Relaxed structures: P63/mmc NbSe2(0001) on I4/mmm Na2HgO2(110)

12 cells of NbSe2(0001) on 4 of Na2HgO2(110), with [11-20] along [1-1-1]; the film is strained by +2.9% and −1.9% in the plane and −0.3% along its normal. The learned potential PET-MAD placed the film on the substrate, for up to three pairs of terminations. DFT then relaxed up to 6 Å on each side of the interface, with the rest of the substrate held and the rest of the film rigid, and the same atoms of each slab alone.

The interface (32 Hg, 64 Na, 24 Nb, 64 O and 48 Se atoms), relaxed in r2SCAN+rVV10:
232
Lattice="2.3681 6.656 0 -16.5768 6.656 0 0 0 43.2" pbc="T T F"
Hg -14.201 6.654 6.99
Hg -9.465 6.654 6.99
Hg -4.729 6.655 6.99
Hg 0.007 6.654 6.99
O -2.369 1.974 7.051
Na -4.736 2.398 7.104
Na 0 2.398 7.104
Na -7.101 4.255 7.108
Na -2.365 4.255 7.108
O -9.471 4.679 7.054
O -4.734 4.679 7.054
O 0.002 4.679 7.054
O -14.209 8.63 7.051
O -9.473 8.63 7.051
O -4.737 8.63 7.051
Na -11.84 9.054 7.104
Na -7.104 9.054 7.104
Na -14.206 10.911 7.108
Na -9.47 10.911 7.108
O -11.839 11.335 7.054
O -4.737 1.984 9.459
O -0.001 1.984 9.459
Na -2.368 2.349 9.459
Na -9.472 4.306 9.459
Na -4.735 4.306 9.459
Na 0.001 4.306 9.459
O -7.104 4.67 9.463
O -2.367 4.67 9.463
Hg -16.574 6.655 9.456
Hg -11.837 6.655 9.456
Hg -7.101 6.655 9.456
Hg -2.365 6.655 9.456
O -11.842 8.64 9.459
O -7.106 8.64 9.459
Na -14.209 9.005 9.459
Na -9.473 9.005 9.459
Na -4.737 9.005 9.459
Na -11.84 10.962 9.459
O -14.208 11.326 9.463
O -9.472 11.326 9.463
O -2.368 1.995 11.835
Na -4.736 2.365 11.835
Na 0 2.365 11.835
Na -7.104 4.291 11.835
Na -2.368 4.291 11.835
O -9.472 4.661 11.835
O -4.736 4.661 11.835
O 0 4.661 11.835
Hg -14.209 6.656 11.835
Hg -9.472 6.656 11.835
Hg -4.736 6.656 11.835
Hg 0 6.656 11.835
O -14.209 8.651 11.835
O -9.472 8.651 11.835
O -4.736 8.651 11.835
Na -11.841 9.021 11.835
Na -7.104 9.021 11.835
Na -14.209 10.947 11.835
Na -9.472 10.947 11.835
O -11.841 11.317 11.835
Hg 0 0 14.203
O -4.736 1.995 14.203
O 0 1.995 14.203
Na -2.368 2.365 14.203
Na -9.472 4.291 14.203
Na -4.736 4.291 14.203
Na 0 4.291 14.203
O -7.104 4.661 14.203
O -2.368 4.661 14.203
Hg -11.841 6.656 14.203
Hg -7.104 6.656 14.203
Hg -2.368 6.656 14.203
O -11.841 8.651 14.203
O -7.104 8.651 14.203
Na -14.209 9.021 14.203
Na -9.472 9.021 14.203
Na -4.736 9.021 14.203
Na -11.841 10.947 14.203
O -14.209 11.317 14.203
O -9.472 11.317 14.203
O -2.368 1.995 16.571
Na -4.736 2.365 16.571
Na 0 2.365 16.571
Na -7.104 4.291 16.571
Na -2.368 4.291 16.571
O -9.472 4.661 16.571
O -4.736 4.661 16.571
O 0 4.661 16.571
Hg -14.209 6.656 16.571
Hg -9.472 6.656 16.571
Hg -4.736 6.656 16.571
Hg 0 6.656 16.571
O -14.209 8.651 16.571
O -9.472 8.651 16.571
O -4.736 8.651 16.571
Na -11.841 9.021 16.571
Na -7.104 9.021 16.571
Na -14.209 10.947 16.571
Na -9.472 10.947 16.571
O -11.841 11.317 16.571
Hg 0 0 18.939
O -4.736 1.995 18.939
O 0 1.995 18.939
Na -2.368 2.365 18.939
Na -9.472 4.291 18.939
Na -4.736 4.291 18.939
Na 0 4.291 18.939
O -7.104 4.661 18.939
O -2.368 4.661 18.939
Hg -11.841 6.656 18.939
Hg -7.104 6.656 18.939
Hg -2.368 6.656 18.939
O -11.841 8.651 18.939
O -7.104 8.651 18.939
Na -14.209 9.021 18.939
Na -9.472 9.021 18.939
Na -4.736 9.021 18.939
Na -11.841 10.947 18.939
O -14.209 11.317 18.939
O -9.472 11.317 18.939
O -2.362 1.977 21.311
Na -4.736 2.351 21.301
Na 0.003 2.355 21.304
Na -7.105 4.302 21.299
Na -2.367 4.303 21.301
O -9.478 4.683 21.305
O -4.736 4.677 21.305
O 0.003 4.678 21.315
Hg -14.209 6.66 21.319
Hg -9.476 6.662 21.313
Hg -4.736 6.655 21.31
Hg 0.004 6.655 21.317
O -14.21 8.639 21.317
O -9.475 8.64 21.311
O -4.737 8.633 21.305
Na -11.842 9.017 21.309
Na -7.106 9.011 21.298
Na -14.205 10.963 21.308
Na -9.478 10.966 21.303
O -11.841 11.339 21.314
O -4.744 1.967 23.645
O -7.104 4.681 23.637
O -2.374 4.672 23.642
O -7.102 8.632 23.637
O 0.005 1.98 23.663
Na -2.373 2.392 23.675
Na -9.466 4.267 23.668
Na -4.741 4.256 23.677
Na 0.002 4.277 23.689
Hg -16.567 6.66 23.713
Hg -11.844 6.678 23.705
Hg -7.097 6.654 23.683
Hg -2.379 6.651 23.695
O -11.837 8.655 23.657
Na -4.741 9.05 23.683
Na -14.198 9.053 23.691
Na -9.471 9.055 23.686
Na -11.843 10.936 23.704
O -14.203 11.343 23.66
O -9.472 11.357 23.654
Se -3.436 2.22 26.715
Se -0.108 2.778 26.675
Se -8.946 4.438 26.747
Se -5.587 4.988 26.708
Se 1.09 6.09 26.725
Se -14.487 6.635 26.652
Se -7.786 7.748 26.735
Se -4.424 8.323 26.743
Se -13.287 9.966 26.681
Se -9.931 10.509 26.674
Se -2.244 5.553 26.784
Se -11.108 7.188 26.78
Nb 0.257 0.812 28.33
Nb 1.417 4.004 28.341
Nb -11.756 11.28 28.331
Nb -5.247 2.987 28.383
Nb -1.937 3.511 28.393
Nb -10.862 5.119 28.386
Nb -7.404 5.761 28.388
Nb -4.139 6.297 28.409
Nb -0.738 6.886 28.4
Nb -13.035 7.955 28.354
Nb -9.594 8.572 28.4
Nb -6.313 9.055 28.392
Se -0.072 2.756 30.034
Se -8.951 4.438 30.011
Se -2.229 5.541 30.038
Se 1.141 6.078 29.977
Se -14.495 6.623 29.984
Se -11.142 7.196 29.994
Se -4.412 8.331 30.017
Se -13.285 9.975 29.984
Se -3.43 2.216 30.059
Se -5.591 4.973 30.057
Se -7.784 7.745 30.058
Se -9.971 10.527 30.068
Se -1.584 1.434 33.055
Se -7.11 3.652 33.055
Se -3.755 4.207 33.055
Se -0.4 4.762 33.055
Se -12.635 5.871 33.055
Se -9.28 6.426 33.055
Se -5.926 6.981 33.055
Se -2.571 7.535 33.055
Se -14.806 8.645 33.055
Se -11.451 9.199 33.055
Se -8.096 9.754 33.055
Se -13.622 11.973 33.055
Nb -5.263 2.894 34.696
Nb -1.909 3.448 34.696
Nb -10.789 5.112 34.696
Nb -7.434 5.667 34.696
Nb -4.079 6.222 34.696
Nb -0.725 6.776 34.696
Nb -16.315 7.331 34.696
Nb -12.96 7.886 34.696
Nb -9.605 8.44 34.696
Nb -6.25 8.995 34.696
Nb -15.131 10.659 34.696
Nb -11.776 11.214 34.696
Se -1.584 1.434 36.358
Se -7.11 3.653 36.358
Se -3.755 4.208 36.358
Se -0.4 4.762 36.358
Se -12.635 5.872 36.358
Se -9.281 6.426 36.358
Se -5.926 6.981 36.358
Se -2.571 7.536 36.358
Se -14.806 8.645 36.358
Se -11.451 9.2 36.358
Se -8.097 9.754 36.358
Se -13.622 11.973 36.358

The strained slab of P63/mmc NbSe2(0001) alone (24 Nb and 48 Se atoms), relaxed in r2SCAN+rVV10:
72
Lattice="2.3681 6.656 0 -16.5768 6.656 0 0 0 23.04" pbc="T T F"
Se -0.089 2.788 6.646
Se -5.607 5.007 6.649
Se -14.501 6.67 6.648
Se -7.784 7.783 6.644
Se -9.954 10.551 6.638
Se -3.429 2.235 6.673
Se -8.96 4.469 6.7
Se -2.263 5.572 6.674
Se 1.113 6.117 6.673
Se -11.126 7.238 6.689
Se -4.422 8.351 6.679
Se -13.298 10.007 6.701
Nb 0.24 0.815 8.329
Nb -5.268 3.009 8.329
Nb -1.93 3.569 8.329
Nb 1.375 4.079 8.329
Nb -10.878 5.195 8.329
Nb -7.413 5.807 8.329
Nb -4.153 6.331 8.33
Nb -0.738 6.855 8.328
Nb -13.023 7.943 8.329
Nb -9.595 8.582 8.328
Nb -6.32 9.072 8.329
Nb -11.757 11.358 8.329
Se -8.956 4.47 9.946
Se -13.295 10.008 9.946
Se -3.425 2.235 9.97
Se -0.085 2.787 9.998
Se -5.604 5.006 9.995
Se -2.259 5.573 9.97
Se 1.117 6.118 9.97
Se -14.499 6.67 9.996
Se -11.122 7.24 9.956
Se -7.782 7.782 9.999
Se -4.418 8.352 9.965
Se -9.952 10.549 10.005
Se -1.586 1.488 12.995
Se -7.112 3.707 12.995
Se -3.757 4.261 12.995
Se -0.402 4.816 12.995
Se -12.637 5.926 12.995
Se -9.282 6.48 12.995
Se -5.928 7.035 12.995
Se -2.573 7.59 12.995
Se -14.808 8.699 12.995
Se -11.453 9.254 12.995
Se -8.098 9.808 12.995
Se -13.624 12.027 12.995
Nb 0.26 0.729 14.636
Nb -5.265 2.948 14.636
Nb -1.911 3.503 14.636
Nb 1.444 4.057 14.636
Nb -10.791 5.167 14.636
Nb -7.436 5.721 14.636
Nb -4.081 6.276 14.636
Nb -0.726 6.831 14.636
Nb -12.962 7.94 14.636
Nb -9.607 8.495 14.636
Nb -6.252 9.049 14.636
Nb -11.778 11.268 14.636
Se -1.586 1.489 16.297
Se -7.112 3.707 16.297
Se -3.757 4.262 16.297
Se -0.402 4.817 16.297
Se -12.637 5.926 16.297
Se -9.283 6.481 16.297
Se -5.928 7.035 16.297
Se -2.573 7.59 16.297
Se -14.808 8.7 16.297
Se -11.453 9.254 16.297
Se -8.098 9.809 16.297
Se -13.624 12.027 16.297
